Relaxed point defects in Zn2SnSiN4 (Pmn21)

Each is one defect in a periodic cell, named by the atoms that it adds and removes. Nearby atoms may have rearranged, and its site needn't be the most stable one. Unless it was free, the lattice is the bulk crystal's, which may come from another functional.

One N vacancy (N31Si8Sn8Zn16, charge -3), loosely relaxed in r2SCAN:
63
Lattice="6.3482 5.6235 -5.2562 6.3482 -5.6235 -5.2562 -6.3482 5.6235 -5.2562" pbc="T T T"
N 6.351 3.812 -14.004
N 4.57 6.618 -13.806
Zn 4.758 4.745 -13.14
Si 3.226 7.455 -13.139
N 3.161 1.826 -11.387
N 9.539 1.827 -11.389
N 3.302 7.423 -11.374
N 4.91 4.537 -11.106
N 1.439 4.642 -11.117
N 6.351 2.097 -11.046
Zn 1.514 0.961 -10.545
Zn 4.733 0.977 -10.465
Zn 7.969 0.978 -10.466
Zn 11.185 0.961 -10.547
Sn 3.158 3.663 -10.493
Si 6.351 3.758 -10.498
Zn 5.043 6.506 -10.506
Zn 1.635 6.562 -10.51
Si 0.003 9.398 -10.486
N 6.352 -1.701 -8.804
N 0.003 3.752 -8.842
N 6.351 3.791 -8.752
N 1.78 0.996 -8.548
N -1.718 6.629 -8.465
N 1.725 6.629 -8.467
N 4.508 6.568 -8.452
N 3.167 -2.135 -8.44
N 9.535 -2.137 -8.438
N 4.581 1.026 -8.435
N 8.12 1.027 -8.436
N 3.166 3.504 -8.421
Zn 1.594 -0.878 -7.883
Zn 4.747 -0.922 -7.889
Zn 7.956 -0.922 -7.889
Si 3.126 1.832 -7.881
Sn 6.35 1.93 -7.858
Zn -1.533 4.665 -7.909
Zn 1.538 4.666 -7.91
Zn 4.748 4.682 -7.871
Si -3.146 7.448 -7.865
Si 3.152 7.449 -7.867
Sn 0.003 7.587 -7.863
Sn 0.001 1.931 -7.558
N 3.05 1.8 -6.117
N 6.35 -3.474 -6.012
N 4.914 -0.981 -5.86
N -1.461 4.731 -5.853
N 1.469 4.734 -5.854
N 1.443 -1.084 -5.848
N 6.35 2.107 -5.781
N -4.926 4.595 -5.835
N 4.931 4.595 -5.836
Si 6.351 -1.862 -5.306
Zn 4.717 0.939 -5.252
Sn -3.14 3.679 -5.252
Sn 3.145 3.68 -5.251
Si 0.005 3.853 -5.348
Sn 3.194 -1.96 -5.237
Zn 1.31 0.885 -5.248
N 3.188 -2.119 -3.165
N 1.846 0.943 -3.195
Sn 0.003 1.934 -2.918
Zn 1.605 -0.941 -2.614

One N vacancy (N31Si8Sn8Zn16, charge -2, atomic moments summing to 0.6 μB), loosely relaxed in r2SCAN:
63
Lattice="6.3482 5.6235 -5.2562 6.3482 -5.6235 -5.2562 -6.3482 5.6235 -5.2562" pbc="T T T"
N 6.351 3.806 -14.015
N 4.56 6.603 -13.826
Si 3.217 7.45 -13.15
Zn 4.757 4.732 -13.148
N 3.187 1.826 -11.387
N 9.514 1.826 -11.389
N 3.285 7.415 -11.386
N 6.351 2.117 -11.058
N 1.442 4.633 -11.1
N 4.923 4.599 -11.105
Zn 1.541 0.95 -10.56
Zn 11.161 0.95 -10.561
Zn 4.757 0.949 -10.484
Zn 7.945 0.949 -10.484
Sn 3.177 3.673 -10.497
Si 6.351 3.785 -10.505
Zn 1.626 6.554 -10.51
Zn 4.997 6.577 -10.509
Si 0.003 9.396 -10.498
N 0.002 3.765 -8.827
N 6.351 3.801 -8.761
N 6.35 -1.678 -8.71
N 1.793 0.981 -8.568
N -1.724 6.616 -8.464
N 1.73 6.616 -8.465
N 4.533 6.589 -8.453
N 3.164 -2.136 -8.445
N 9.536 -2.135 -8.444
N 4.594 1.025 -8.449
N 8.107 1.025 -8.449
N 3.169 3.502 -8.426
Zn 1.595 -0.891 -7.891
Zn 4.719 -0.909 -7.862
Zn 7.981 -0.909 -7.862
Si 3.137 1.827 -7.893
Sn 6.35 1.947 -7.873
Zn -1.542 4.658 -7.899
Zn 1.547 4.658 -7.899
Zn 4.75 4.688 -7.881
Si -3.145 7.451 -7.868
Si 3.151 7.451 -7.869
Sn 0.003 7.582 -7.873
Sn 0.001 1.919 -7.701
N 3.068 1.792 -6.129
N 6.351 -3.486 -5.967
N 1.429 -1.023 -5.847
N 4.911 -0.991 -5.843
N 6.351 2.103 -5.8
N -4.923 4.593 -5.846
N 4.929 4.593 -5.846
N -1.431 4.658 -5.836
N 1.437 4.659 -5.837
Si 6.351 -1.862 -5.294
Zn 4.728 0.931 -5.253
Zn 1.356 0.955 -5.252
Sn -3.154 3.662 -5.256
Sn 3.16 3.662 -5.255
Sn 3.175 -1.951 -5.241
Si 0.004 3.822 -5.21
N 3.185 -2.122 -3.17
N 1.822 0.965 -3.196
Sn 0.003 1.957 -2.841
Zn 1.604 -0.935 -2.624

One Zn vacancy (N32Si8Sn8Zn15, charge -1, atomic moments summing to 0.8 μB), loosely relaxed in r2SCAN:
63
Lattice="6.3482 5.6235 -5.2562 6.3482 -5.6235 -5.2562 -6.3482 5.6235 -5.2562" pbc="T T T"
N 6.339 3.8 -14.026
N 4.607 6.624 -13.734
Zn 4.754 4.697 -13.13
Si 3.188 7.464 -13.131
N 3.259 1.851 -11.451
N 9.532 1.805 -11.389
N 3.188 7.442 -11.39
N 6.338 2.11 -11.073
N 1.41 4.64 -11.108
N 4.898 4.611 -11.087
Zn 4.71 0.913 -10.497
Zn 7.923 0.93 -10.507
Zn 11.192 0.92 -10.517
Sn 3.125 3.636 -10.502
Si 6.331 3.786 -10.507
Zn 1.588 6.568 -10.519
Zn 4.782 6.557 -10.524
Si 0.023 9.412 -10.521
N 6.351 -1.827 -8.769
N -0.007 3.827 -8.768
N 6.346 3.804 -8.768
N 9.52 -2.107 -8.463
N 4.606 1.007 -8.461
N 8.101 1.01 -8.469
N -1.739 6.619 -8.479
N 1.763 6.625 -8.471
N 4.619 6.625 -8.47
N 3.181 -2.129 -8.446
N 1.767 0.98 -8.374
N 3.168 3.496 -8.439
Zn 1.596 -0.914 -7.929
Zn 4.753 -0.931 -7.893
Zn 7.939 -0.924 -7.893
Si 3.159 1.824 -7.868
Sn 0.045 1.935 -7.95
Sn 6.35 1.964 -7.868
Zn -1.601 4.688 -7.874
Zn 1.592 4.693 -7.886
Zn 4.751 4.693 -7.897
Si 3.193 7.461 -7.885
Sn 0.006 7.578 -7.895
N 3.194 1.838 -6.115
N -4.935 4.535 -5.902
N 4.931 4.624 -5.853
N 6.26 -3.42 -5.837
N 1.41 -1.016 -5.849
N 4.89 -0.965 -5.842
N -0.005 2.131 -5.85
N 6.322 2.1 -5.801
N -1.433 4.621 -5.837
N 1.415 4.632 -5.845
Sn 3.16 -1.951 -5.262
Si 6.323 -1.799 -5.255
Zn 1.566 0.936 -5.3
Zn 4.763 0.94 -5.251
Sn -3.216 3.707 -5.265
Sn 3.178 3.693 -5.268
Si -0.01 3.776 -5.257
N 3.18 -2.125 -3.2
N 1.763 1.004 -3.243
Si 3.183 1.847 -2.651
Zn 1.596 -0.909 -2.603
Sn 0.034 1.944 -2.604

One Si vacancy (N32Si7Sn8Zn16, charge -4), loosely relaxed in r2SCAN:
63
Lattice="6.3482 5.6235 -5.2562 6.3482 -5.6235 -5.2562 -6.3482 5.6235 -5.2562" pbc="T T T"
N 6.348 3.818 -14.016
N 4.575 6.607 -13.726
Zn 4.734 4.699 -13.102
N 3.194 1.816 -11.403
N 9.501 1.815 -11.403
N 3.2 7.462 -11.406
N 1.613 4.765 -11.23
N 6.348 2.117 -11.075
N 4.941 4.593 -11.081
Zn 1.599 0.897 -10.52
Zn 4.765 0.947 -10.512
Zn 7.931 0.947 -10.513
Zn 11.097 0.896 -10.52
Sn 3.086 3.697 -10.526
Si 6.348 3.779 -10.497
Zn 1.583 6.508 -10.506
Zn 4.79 6.538 -10.534
Si 0 9.402 -10.506
N 6.348 -1.847 -8.77
N 6.348 3.803 -8.748
N -0.001 3.912 -8.59
N 3.15 -2.138 -8.47
N 9.546 -2.138 -8.47
N 1.773 0.983 -8.47
N 4.608 1.037 -8.494
N 8.088 1.036 -8.495
N -1.745 6.643 -8.461
N 1.745 6.642 -8.461
N 4.582 6.636 -8.498
N 3.192 3.502 -8.446
Sn 0 2.043 -8.004
Zn 4.757 -0.935 -7.876
Zn 7.939 -0.935 -7.876
Si 3.175 1.847 -7.882
Si 9.521 1.846 -7.883
Sn 6.348 1.948 -7.858
Zn -1.585 4.692 -7.891
Zn 1.584 4.692 -7.892
Zn 4.743 4.717 -7.898
Si 3.174 7.461 -7.884
Sn 0 7.576 -7.888
Zn 1.614 -0.924 -7.846
N 3.148 1.839 -6.149
N 4.732 -0.858 -5.973
N -4.908 4.565 -5.854
N 4.907 4.564 -5.855
N 6.347 -3.818 -5.795
N 1.407 -1.031 -5.825
N -0.001 2.103 -5.843
N 6.348 2.119 -5.794
N -1.432 4.638 -5.793
N 1.431 4.639 -5.794
Sn 3.261 -1.928 -5.269
Zn 1.557 0.914 -5.278
Sn -3.162 3.655 -5.259
Sn 3.16 3.656 -5.259
Si 0 3.755 -5.258
Zn 4.764 0.886 -5.249
N 3.156 -2.121 -3.189
N 1.766 1.012 -3.242
Zn 1.604 -0.907 -2.642
Si 3.174 1.838 -2.628
Sn 0 1.973 -2.501

One Si vacancy (N32Si7Sn8Zn16, charge -3, atomic moments summing to 0.7 μB), loosely relaxed in r2SCAN:
63
Lattice="6.3482 5.6235 -5.2562 6.3482 -5.6235 -5.2562 -6.3482 5.6235 -5.2562" pbc="T T T"
N 6.348 3.812 -14.014
N 4.582 6.607 -13.724
Zn 4.744 4.699 -13.112
Si 3.177 7.461 -13.136
N 3.185 1.811 -11.397
N 9.51 1.812 -11.397
N 3.193 7.448 -11.398
N 1.627 4.802 -11.241
N 6.348 2.114 -11.067
N 4.927 4.591 -11.083
Zn 1.581 0.894 -10.518
Zn 4.764 0.938 -10.511
Zn 7.932 0.939 -10.51
Zn 11.115 0.896 -10.519
Sn 3.101 3.669 -10.509
Si 6.347 3.775 -10.494
Zn 4.798 6.541 -10.533
Zn 1.577 6.555 -10.49
Si 0 9.403 -10.503
N 6.347 -1.855 -8.773
N 6.348 3.804 -8.749
N 0.002 3.922 -8.637
N 3.159 -2.133 -8.457
N 9.535 -2.132 -8.455
N 1.768 0.983 -8.467
N 4.607 1.026 -8.486
N 8.089 1.025 -8.485
N -1.747 6.644 -8.458
N 1.747 6.644 -8.457
N 4.58 6.628 -8.5
N 3.184 3.497 -8.442
Sn 0.001 2.057 -8.012
Zn 1.605 -0.925 -7.855
Zn 4.769 -0.944 -7.906
Zn 7.924 -0.944 -7.907
Si 3.171 1.838 -7.879
Sn 6.347 1.952 -7.862
Zn -1.575 4.694 -7.891
Zn 1.576 4.695 -7.887
Zn 4.743 4.712 -7.893
Si 3.178 7.46 -7.88
Sn 0 7.573 -7.88
N 3.153 1.829 -6.142
N 4.716 -0.821 -5.987
N -0.001 2.102 -5.852
N -4.908 4.564 -5.853
N 4.908 4.565 -5.852
N 6.349 -3.77 -5.797
N 1.418 -1.032 -5.827
N 6.347 2.121 -5.799
N -1.432 4.632 -5.799
N 1.431 4.634 -5.797
Sn 3.247 -1.95 -5.255
Zn 1.55 0.918 -5.278
Sn -3.162 3.655 -5.256
Sn 3.161 3.657 -5.255
Si 0 3.751 -5.266
Zn 4.768 0.93 -5.235
N 3.164 -2.127 -3.187
N 1.768 1.004 -3.244
Zn 1.606 -0.912 -2.637
Si 3.17 1.836 -2.624
Sn 0 1.947 -2.516

One interstitial N atom (N33Si8Sn8Zn16, charge +1), loosely relaxed in r2SCAN:
65
Lattice="6.3482 5.6235 -5.2562 6.3482 -5.6235 -5.2562 -6.3482 5.6235 -5.2562" pbc="T T T"
N 6.342 3.848 -14.03
N 4.603 6.667 -13.735
Zn 4.718 4.727 -13.227
Si 3.178 7.492 -13.137
N 3.177 1.816 -11.461
N 9.525 1.832 -11.401
N 3.177 7.463 -11.398
N 6.33 2.148 -11.069
N 1.428 4.66 -11.132
N 4.925 4.66 -11.131
Sn 3.176 3.689 -10.693
Zn 1.582 0.932 -10.554
Zn 4.772 0.933 -10.555
Zn 7.925 0.977 -10.502
Zn 11.125 0.976 -10.502
Si 0.02 3.806 -10.512
Si 6.334 3.807 -10.512
Zn 1.581 6.587 -10.532
Zn 4.774 6.588 -10.532
Si 0.031 9.433 -10.51
N 6.36 -1.778 -8.774
N 0.044 3.826 -8.764
N 6.311 3.826 -8.763
N 3.175 3.191 -8.568
N 1.713 0.935 -8.503
N 4.643 0.935 -8.503
N 8.1 1.044 -8.479
N -1.735 6.626 -8.494
N 1.722 6.745 -8.505
N 4.634 6.744 -8.504
N 3.178 -2.08 -8.439
Zn 7.982 -0.896 -7.972
Zn 1.573 -0.969 -7.872
Zn 4.783 -0.97 -7.872
Si 3.178 1.54 -7.85
Sn 0.009 1.966 -7.881
Sn 6.346 1.965 -7.88
Zn -1.615 4.703 -7.898
Si 3.178 7.513 -7.883
Sn -0.042 7.648 -7.883
Zn 1.324 4.978 -7.794
Zn 5.028 4.974 -7.793
N 3.175 4.146 -7.735
N 3.178 1.722 -6.155
N -4.9 4.63 -5.862
N -1.443 4.631 -5.862
N 6.372 -3.476 -5.813
N 1.416 -0.999 -5.84
N 4.938 -0.999 -5.84
N 0.016 2.15 -5.826
N 6.338 2.15 -5.825
N 1.365 4.683 -5.819
N 4.987 4.682 -5.818
Sn 3.176 3.681 -5.448
Sn 3.177 -1.935 -5.267
Sn -3.171 3.685 -5.251
Si -0.026 3.81 -5.255
Zn 1.553 0.927 -5.249
Zn 4.802 0.925 -5.249
N 3.177 3.501 -3.306
N 3.178 -2.098 -3.202
N 1.742 1.002 -3.238
Si 3.178 1.847 -2.7
Zn 1.622 -0.92 -2.642
Sn 0.048 2.024 -2.625

One interstitial N atom (N33Si8Sn8Zn16, charge +3), loosely relaxed in r2SCAN:
65
Lattice="6.3482 5.6235 -5.2562 6.3482 -5.6235 -5.2562 -6.3482 5.6235 -5.2562" pbc="T T T"
N 6.349 3.819 -14.018
N 4.551 6.572 -13.781
Zn 4.758 4.67 -13.133
Si 3.187 7.475 -13.129
N 3.187 1.832 -11.407
N 9.508 1.811 -11.404
N 3.236 7.459 -11.383
N 6.348 2.127 -11.078
N 4.907 4.575 -11.103
N 1.444 4.663 -11.101
Zn 1.696 0.84 -10.628
Zn 11.002 0.832 -10.615
Zn 4.759 1.031 -10.48
Zn 7.931 1.02 -10.48
Sn 3.139 3.645 -10.488
Si 6.353 3.77 -10.493
Zn 1.566 6.587 -10.507
Si -0.003 9.395 -10.499
Zn 4.447 6.313 -10.384
N 6.349 3.815 -8.76
N -0.002 3.863 -8.769
N 6.345 -1.754 -8.664
Sn 0.007 1.853 -8.608
N 1.812 0.944 -8.538
N 4.601 1.03 -8.45
N 8.104 1.028 -8.454
N -1.751 6.631 -8.475
N 1.754 6.628 -8.476
N 3.183 -2.117 -8.434
N 9.511 -2.113 -8.438
N 3.144 3.511 -8.423
N 4.614 6.637 -8.446
Zn 1.593 -0.954 -7.873
Si 3.17 1.852 -7.879
Sn 6.351 1.972 -7.866
Zn -1.595 4.715 -7.867
Zn 1.592 4.714 -7.874
Zn 4.757 4.668 -7.88
Si -3.157 7.48 -7.883
Si 3.161 7.474 -7.881
Sn 0.003 7.585 -7.892
Zn 4.676 -0.88 -7.839
Zn 8.014 -0.879 -7.843
N 0.136 1.492 -6.158
N 3.118 1.827 -6.13
N -4.927 4.587 -5.864
N 4.917 4.582 -5.862
N 1.46 -1.071 -5.844
N 4.906 -0.965 -5.844
N 6.348 2.115 -5.806
N -1.465 4.709 -5.798
N 1.433 4.674 -5.81
N 6.348 -3.47 -5.728
N -0.054 2.521 -5.708
Si 6.351 -1.728 -5.269
Sn 3.218 -1.998 -5.231
Zn 4.789 0.959 -5.247
Sn -3.19 3.676 -5.226
Sn 3.177 3.67 -5.231
Zn 1.915 0.671 -5.127
Si -0.02 4.228 -5.057
N 3.207 -2.114 -3.165
N 1.74 1.016 -3.192
Zn 1.593 -0.957 -2.627
Sn 0 1.962 -2.579

One interstitial N atom (N33Si8Sn8Zn16, charge -1), loosely relaxed in r2SCAN:
65
Lattice="6.3482 5.6235 -5.2562 6.3482 -5.6235 -5.2562 -6.3482 5.6235 -5.2562" pbc="T T T"
N 6.299 3.827 -14.06
N 4.582 6.671 -13.753
Zn 4.678 4.711 -13.266
N 9.499 1.829 -11.422
N 3.153 1.861 -11.438
N 3.152 7.445 -11.418
N 1.376 4.652 -11.208
N 4.931 4.651 -11.215
N 6.292 2.108 -11.076
Sn 3.154 3.748 -10.62
Zn 1.538 6.569 -10.559
Zn 4.764 6.564 -10.557
Zn 1.591 0.925 -10.539
Zn 4.715 0.92 -10.541
Zn 7.908 0.93 -10.53
Zn 11.094 0.94 -10.529
Si 6.294 3.773 -10.542
N 6.362 -1.799 -8.807
N 0.002 3.804 -8.8
N 6.297 3.807 -8.8
N 3.146 4.2 -8.652
N 3.152 -2.07 -8.453
N 1.724 0.915 -8.498
N 4.574 0.891 -8.503
N 8.059 1.05 -8.496
N 1.693 6.775 -8.528
N 4.612 6.777 -8.528
N -1.752 6.603 -8.445
Zn 7.976 -0.91 -8.006
Zn 1.533 -0.979 -7.898
Zn 4.779 -0.99 -7.9
Si 9.495 1.862 -7.905
Sn 0.028 1.957 -7.909
Sn 6.253 1.961 -7.911
Zn -1.608 4.673 -7.896
Zn 1.444 4.889 -7.919
Zn 4.864 4.894 -7.91
Si 3.152 7.517 -7.907
Sn -0.055 7.632 -7.884
Si 3.154 1.531 -7.699
N 3.211 3.19 -7.644
N 3.153 1.408 -5.97
N 1.376 -1.058 -5.868
N 4.928 -1.058 -5.869
N -4.927 4.614 -5.863
N -1.459 4.61 -5.868
N 1.374 4.659 -5.886
N 4.938 4.674 -5.873
N 6.364 -3.513 -5.821
N 0.002 2.134 -5.849
N 6.3 2.141 -5.848
Sn 3.158 3.536 -5.557
Sn 3.151 -1.94 -5.281
Si 6.358 -1.85 -5.286
Sn -3.193 3.665 -5.262
Si -0.011 3.803 -5.288
Si 6.319 3.81 -5.285
Zn 1.465 0.844 -5.193
Zn 4.839 0.844 -5.191
N 3.153 3.468 -3.358
N 3.152 -2.099 -3.212
N 1.711 0.976 -3.189
Si 3.153 1.848 -2.684
Zn 1.566 -0.953 -2.638
Sn 0.014 2.008 -2.63

One interstitial N atom (N33Si8Sn8Zn16, charge -3), loosely relaxed in r2SCAN:
65
Lattice="6.3482 5.6235 -5.2562 6.3482 -5.6235 -5.2562 -6.3482 5.6235 -5.2562" pbc="T T T"
N 6.299 3.754 -13.984
N 4.549 6.621 -13.696
Zn 4.646 4.628 -13.233
Si 3.15 7.448 -13.084
N 3.996 2.301 -12.09
N 9.534 1.798 -11.355
N 3.154 7.437 -11.343
N 1.449 4.588 -11.133
N 5.006 4.707 -11.059
N 6.426 2.136 -10.945
Sn 3.259 3.598 -10.674
Zn 7.932 0.925 -10.474
Zn 11.13 0.909 -10.479
Zn 4.67 1.003 -10.484
Si 0.037 3.728 -10.509
Zn 1.543 6.53 -10.452
Zn 4.755 6.57 -10.459
Si -0.003 9.401 -10.466
Si 6.385 3.8 -10.443
Zn 1.456 0.862 -10.282
N 3.015 1.856 -9.789
N -0.016 3.752 -8.77
N -1.751 6.476 -8.793
N 6.316 -1.81 -8.746
N 6.372 3.841 -8.705
N 3.142 -2.126 -8.399
N 8.107 0.994 -8.435
N 1.651 6.695 -8.42
N 4.567 6.667 -8.442
N 4.709 0.928 -8.258
N 1.531 0.847 -8.175
Zn 7.984 -0.966 -7.985
Si 3.112 1.819 -8.023
Zn 4.739 -0.968 -7.85
Sn 6.369 1.962 -7.871
N 3.149 3.642 -7.932
Zn -1.612 4.705 -7.902
Zn 4.792 4.744 -7.894
Zn 1.506 4.763 -7.932
Zn 1.51 -1.046 -7.776
Sn -0.078 1.941 -7.79
Si 3.112 7.459 -7.84
Sn -0.267 7.571 -7.761
N 3.142 1.687 -6.177
N 4.953 -1.118 -5.852
N 1.281 4.708 -5.875
N 6.379 -3.549 -5.824
N 6.4 2.148 -5.82
N -4.917 4.632 -5.786
N -1.497 4.664 -5.832
N 5.01 4.668 -5.839
N 1.474 -1.029 -5.745
N -0.059 2.182 -5.743
Sn 3.132 3.688 -5.707
Zn 4.804 0.885 -5.486
Zn 1.565 0.935 -5.302
Sn 3.204 -1.978 -5.202
Sn -3.198 3.674 -5.204
Si -0.052 3.849 -5.231
N 3.098 3.562 -3.631
N 1.757 1.024 -3.21
N 3.156 -2.139 -3.131
Si 3.267 1.92 -3.013
Zn 1.619 -0.884 -2.569
Sn 0.005 1.959 -2.63

One interstitial N atom (N33Si8Sn8Zn16, charge +2, atomic moments summing to 0.7 μB), loosely relaxed in r2SCAN:
65
Lattice="6.3482 5.6235 -5.2562 6.3482 -5.6235 -5.2562 -6.3482 5.6235 -5.2562" pbc="T T T"
N 6.351 3.816 -14.018
N 4.562 6.585 -13.794
Zn 4.757 4.678 -13.137
Si 3.192 7.476 -13.137
N 3.182 1.822 -11.415
N 9.52 1.81 -11.405
N 3.226 7.455 -11.389
N 6.351 2.12 -11.072
N 4.901 4.568 -11.103
N 1.446 4.656 -11.091
Zn 1.643 0.87 -10.628
Zn 11.069 0.872 -10.615
Zn 4.757 1.008 -10.489
Zn 7.941 0.993 -10.492
Sn 3.142 3.64 -10.489
Si 6.35 3.769 -10.498
Zn 1.57 6.58 -10.507
Si -0.001 9.403 -10.502
Zn 4.508 6.345 -10.408
N 6.349 3.815 -8.763
N 0 3.852 -8.777
N 6.352 -1.674 -8.646
N 1.819 0.948 -8.565
N 4.603 1.041 -8.46
N 8.111 1.04 -8.463
N -1.748 6.632 -8.481
N 1.748 6.628 -8.475
N 3.186 -2.117 -8.434
N 9.515 -2.11 -8.439
Sn 0.023 1.869 -8.412
N 3.151 3.514 -8.424
N 4.613 6.643 -8.449
Zn 1.598 -0.947 -7.88
Si 3.168 1.85 -7.891
Sn 6.356 1.967 -7.871
Zn -1.59 4.714 -7.874
Zn 1.59 4.71 -7.875
Zn 4.76 4.682 -7.88
Si -3.16 7.477 -7.892
Si 3.161 7.471 -7.884
Sn 0.001 7.581 -7.885
Zn 4.683 -0.865 -7.836
Zn 8.013 -0.864 -7.837
N 0.064 1.495 -6.241
N 3.121 1.829 -6.141
N -4.924 4.592 -5.866
N 4.918 4.592 -5.858
N 6.351 -3.471 -5.777
N 1.456 -1.069 -5.846
N 4.904 -0.971 -5.835
N 6.348 2.12 -5.806
N -1.454 4.679 -5.811
N 1.429 4.655 -5.817
N -0.082 2.358 -5.442
Si 6.351 -1.759 -5.278
Zn 4.78 0.955 -5.254
Sn 3.212 -1.993 -5.229
Zn 1.849 0.711 -5.166
Sn -3.185 3.676 -5.23
Sn 3.174 3.673 -5.235
Si -0.016 4.139 -5.081
N 3.202 -2.109 -3.164
N 1.737 1.024 -3.208
Zn 1.59 -0.938 -2.631
Sn 0.002 2.016 -2.626

One interstitial N atom (N33Si8Sn8Zn16, charge -2, atomic moments summing to 0.8 μB), loosely relaxed in r2SCAN:
65
Lattice="6.3482 5.6235 -5.2562 6.3482 -5.6235 -5.2562 -6.3482 5.6235 -5.2562" pbc="T T T"
N 6.293 3.761 -13.983
N 4.558 6.615 -13.69
Zn 4.673 4.637 -13.124
Si 3.159 7.454 -13.086
N 3.971 2.291 -11.932
N 9.53 1.809 -11.363
N 3.161 7.453 -11.344
N 1.442 4.581 -11.107
N 6.464 2.144 -10.958
N 4.982 4.694 -11.037
Zn 7.952 0.922 -10.467
Zn 11.092 0.907 -10.471
Zn 4.729 0.972 -10.489
Sn 3.206 3.6 -10.493
Si 0.012 3.75 -10.509
Si 6.381 3.815 -10.451
Zn 1.555 6.531 -10.458
Zn 4.757 6.565 -10.461
Si -0.027 9.365 -10.466
Zn 1.281 0.783 -10.349
N 2.899 1.625 -9.927
N 6.338 -1.791 -8.75
N -0.015 3.776 -8.768
N 6.378 3.844 -8.709
N -1.759 6.526 -8.726
N 3.152 -2.108 -8.409
N 4.729 0.962 -8.367
N 8.116 0.99 -8.43
N 1.672 6.686 -8.425
N 4.572 6.666 -8.442
N 3.181 3.625 -8.301
N 1.54 0.894 -8.223
Si 3.14 1.806 -8.115
Zn 7.984 -0.956 -7.916
Zn 4.753 -0.938 -7.863
Sn 6.391 1.974 -7.862
Zn -1.613 4.712 -7.908
Zn 1.55 4.747 -7.926
Zn 4.784 4.74 -7.881
Zn 1.523 -1.019 -7.802
Sn -0.09 1.972 -7.79
Si 3.126 7.471 -7.847
Sn -0.197 7.569 -7.763
N 3.164 1.781 -6.265
N 4.935 -1.067 -5.854
N 1.351 4.673 -5.882
N 6.315 -3.526 -5.834
N 1.469 -0.992 -5.768
N 6.368 2.113 -5.806
N -4.955 4.575 -5.813
N 4.962 4.639 -5.843
N -1.458 4.651 -5.848
N -0.032 2.169 -5.739
Sn 3.145 3.678 -5.538
Zn 4.768 0.909 -5.437
Zn 1.604 0.961 -5.313
Sn 3.192 -1.967 -5.218
Sn -3.189 3.694 -5.217
Si -0.025 3.836 -5.233
N 3.12 3.545 -3.494
N 1.762 1.028 -3.189
N 3.165 -2.135 -3.147
Si 3.254 1.908 -2.885
Zn 1.62 -0.892 -2.589
Sn -0.001 1.973 -2.641

One interstitial Si atom (N32Si9Sn8Zn16, charge +4), loosely relaxed in r2SCAN:
65
Lattice="6.3482 5.6235 -5.2562 6.3482 -5.6235 -5.2562 -6.3482 5.6235 -5.2562" pbc="T T T"
N 4.591 6.655 -13.771
Zn 4.813 4.743 -13.191
N 9.467 1.753 -11.492
N 3.136 1.689 -11.396
N 3.212 7.479 -11.419
N 4.973 4.667 -11.162
N 6.306 2.128 -11.129
Sn 3.317 3.581 -10.775
N 1.462 4.624 -10.757
Zn 1.563 6.67 -10.791
Si 6.365 3.796 -10.56
Zn 1.516 0.896 -10.513
Zn 4.766 0.893 -10.517
Zn 11.136 0.925 -10.519
Zn 4.772 6.571 -10.55
Zn 7.764 1.045 -10.346
Si 1.547 4.644 -8.96
N 6.322 3.802 -8.817
N 0.018 3.855 -8.785
N -0.014 9.392 -8.809
N 6.27 -1.808 -8.734
N 2.969 3.643 -8.563
N 1.678 1.035 -8.496
N 4.509 1.086 -8.517
N 1.736 6.383 -8.499
N -1.785 6.6 -8.531
N 4.585 6.619 -8.525
N 8.049 1.035 -8.387
N 9.519 -2.147 -8.282
Zn 7.926 -0.909 -8.132
Zn 4.806 4.701 -7.967
Si 3.208 7.517 -7.992
Zn 1.55 -0.912 -7.926
Zn 4.67 -0.88 -7.942
Si 3.075 1.878 -7.907
Si 9.523 1.865 -7.899
Sn 6.259 1.985 -7.893
Zn -1.64 4.708 -7.889
Sn -0.059 7.548 -7.931
Sn -0.034 1.963 -7.843
Zn 2.621 5.438 -6.841
N 3.137 1.809 -6.177
N 6.329 -3.517 -5.864
N 1.433 -1.016 -5.896
N 4.881 -1.031 -5.912
N -4.969 4.617 -5.904
N -1.397 4.63 -5.878
N 4.845 4.598 -5.877
N 0.006 2.138 -5.804
N 6.284 2.109 -5.835
N 1.501 4.617 -5.562
Sn 3.14 -1.981 -5.301
Si 6.245 -1.896 -5.331
Zn 1.552 0.898 -5.292
Zn 4.725 0.879 -5.309
Sn -3.187 3.729 -5.333
Si 6.325 3.78 -5.294
Si -0.01 3.785 -5.23
Sn 3.23 3.502 -5.085
N 1.723 0.984 -3.264
N -3.254 3.501 -3.274
N 3.178 -2.117 -3.239
Zn 1.579 -0.94 -2.678
Sn -0.003 1.938 -2.674
Si 3.14 1.75 -2.618
